Relaxed crystal structures

SiO2 (P21), relaxed in r2SCAN:
{"group": "P2_1", "cell": {"a": 5.11, "b": 6.8, "c": 5.134, "beta": 119.01}, "sites": [["Si", "2a", 0.1257, 0, 0.3456], ["Si", "2a", 0.2105, 0.3346, 0.3204], ["O", "2a", 0.0334, 0.4698, 0.4477], ["O", "2a", 0.1007, 0.407, 0.9798], ["O", "2a", 0.4098, 0.138, 0.9512], ["O", "2a", 0.4336, 0.8747, 0.4902]]}
